Relaxed crystal structures

Rb2NiCl5 (P4/mmm), relaxed in r2SCAN+U+rVV10:
{"group": "P4/mmm", "cell": {"a": 6.773, "c": 4.897}, "sites": [["Rb", "2e", 0, 0.5, 0.5], ["Ni", "1a", 0, 0, 0], ["Cl", "1b", 0, 0, 0.5], ["Cl", "4j", 0.2354, 0.2354, 0]]}

RbNiCl3 (P63/mmc), relaxed in r2SCAN+U+rVV10:
{"group": "P6_3/mmc", "cell": {"a": 6.897, "c": 5.865}, "sites": [["Rb", "2d", "1/3", "2/3", 0.75], ["Ni", "2a", 0, 0, 0], ["Cl", "6h", 0.1599, 0.3198, 0.25]]}

RbNiWCl6 (P-6m2), relaxed in r2SCAN+U+rVV10:
{"group": "P-6m2", "cell": {"a": 6.964, "c": 12.065}, "sites": [["Rb", "2h", "1/3", "2/3", 0.2851], ["W", "2g", 0, 0, 0.1235], ["Ni", "2g", 0, 0, 0.3826], ["Cl", "3j", 0.1646, 0.8354, 0], ["Cl", "6n", 0.8429, 0.1571, 0.2514], ["Cl", "3k", 0.1572, 0.8428, 0.5]]}

RbNiWCl6 (Pmma), relaxed in r2SCAN+U+rVV10:
{"group": "Pmma", "cell": {"a": 6.001, "b": 6.829, "c": 12.174}, "sites": [["Rb", "2f", 0.25, 0.5, 0.1438], ["Ni", "2a", 0, 0, 0], ["W", "2d", 0, 0.5, 0.5], ["Cl", "2e", 0.25, 0, 0.1539], ["Cl", "4k", 0.25, 0.2403, 0.9193], ["Cl", "2f", 0.25, 0.5, 0.6602], ["Cl", "4k", 0.25, 0.2559, 0.4166]]}

RbNiWCl6 (Pmma), relaxed in r2SCAN+U+rVV10:
{"group": "Pmma", "cell": {"a": 6.232, "b": 6.802, "c": 12.098}, "sites": [["Rb", "2f", 0.25, 0.5, 0.1439], ["Ni", "2a", 0, 0, 0], ["W", "2d", 0, 0.5, 0.5], ["Cl", "2e", 0.25, 0, 0.153], ["Cl", "4k", 0.25, 0.2379, 0.9197], ["Cl", "2f", 0.25, 0.5, 0.6581], ["Cl", "4k", 0.25, 0.2587, 0.418]]}

RbNiWCl6 (Pmc21), relaxed in r2SCAN+U+rVV10:
{"group": "Pmc2_1", "cell": {"a": 6.827, "b": 12.074, "c": 6.022}, "sites": [["Rb", "2b", 0.5, 0.1429, 0.25], ["Ni", "2a", 0, 0, -0.028], ["W", "2b", 0.5, 0.5, 0.0831], ["Cl", "2a", 0, 0.155, 0.2208], ["Cl", "4c", 0.2394, 0.9182, 0.2218], ["Cl", "2b", 0.5, 0.6611, 0.3333], ["Cl", "4c", 0.2563, 0.4159, 0.3335]]}

RbNiWCl6 (P2221), relaxed in r2SCAN+U+rVV10:
{"group": "P222_1", "cell": {"a": 6.697, "b": 12.344, "c": 6.009}, "sites": [["Rb", "2c", 0, 0.1346, 0.25], ["Ni", "2a", 0.5001, 0, 0], ["W", "2c", 0, 0.5001, 0.25], ["Cl", "2b", 0.2914, 0.5, 0], ["Cl", "2d", 0.5, 0.1519, 0.25], ["Cl", "4e", 0.1532, 0.3651, 0.5007], ["Cl", "4e", 0.2587, 0.0828, 0.7504]]}

RbNiMoCl6 (P2221), relaxed in r2SCAN+U+rVV10:
{"group": "P222_1", "cell": {"a": 6.693, "b": 12.34, "c": 6.045}, "sites": [["Rb", "2c", 0, 0.1345, 0.25], ["Ni", "2a", 0.5001, 0, 0], ["Mo", "2c", 0, 0.5003, 0.25], ["Cl", "2b", 0.2908, 0.5, 0], ["Cl", "2d", 0.5, 0.1516, 0.25], ["Cl", "4e", 0.1522, 0.3651, 0.5003], ["Cl", "4e", 0.259, 0.0827, 0.7504]]}

RbNiWCl6 (P3m1), relaxed in r2SCAN+U+rVV10:
{"group": "P3m1", "cell": {"a": 6.927, "c": 6.102}, "sites": [["Rb", "1b", "1/3", "2/3", 0.76], ["Ni", "1a", 0, 0, 0.015], ["W", "1a", 0, 0, 0.511], ["Cl", "3d", 0.1594, 0.8406, 0.2577], ["Cl", "3d", 0.8417, 0.1583, 0.7694]]}

RbNiWCl6 (P312), relaxed in r2SCAN+U+rVV10:
{"group": "P312", "cell": {"a": 6.287, "c": 7.353}, "sites": [["Rb", "1b", 0, 0, 0.5], ["Ni", "1c", "1/3", "2/3", 0], ["W", "1e", "2/3", "1/3", 0], ["Cl", "6l", 0.358, 0.9939, 0.1879]]}
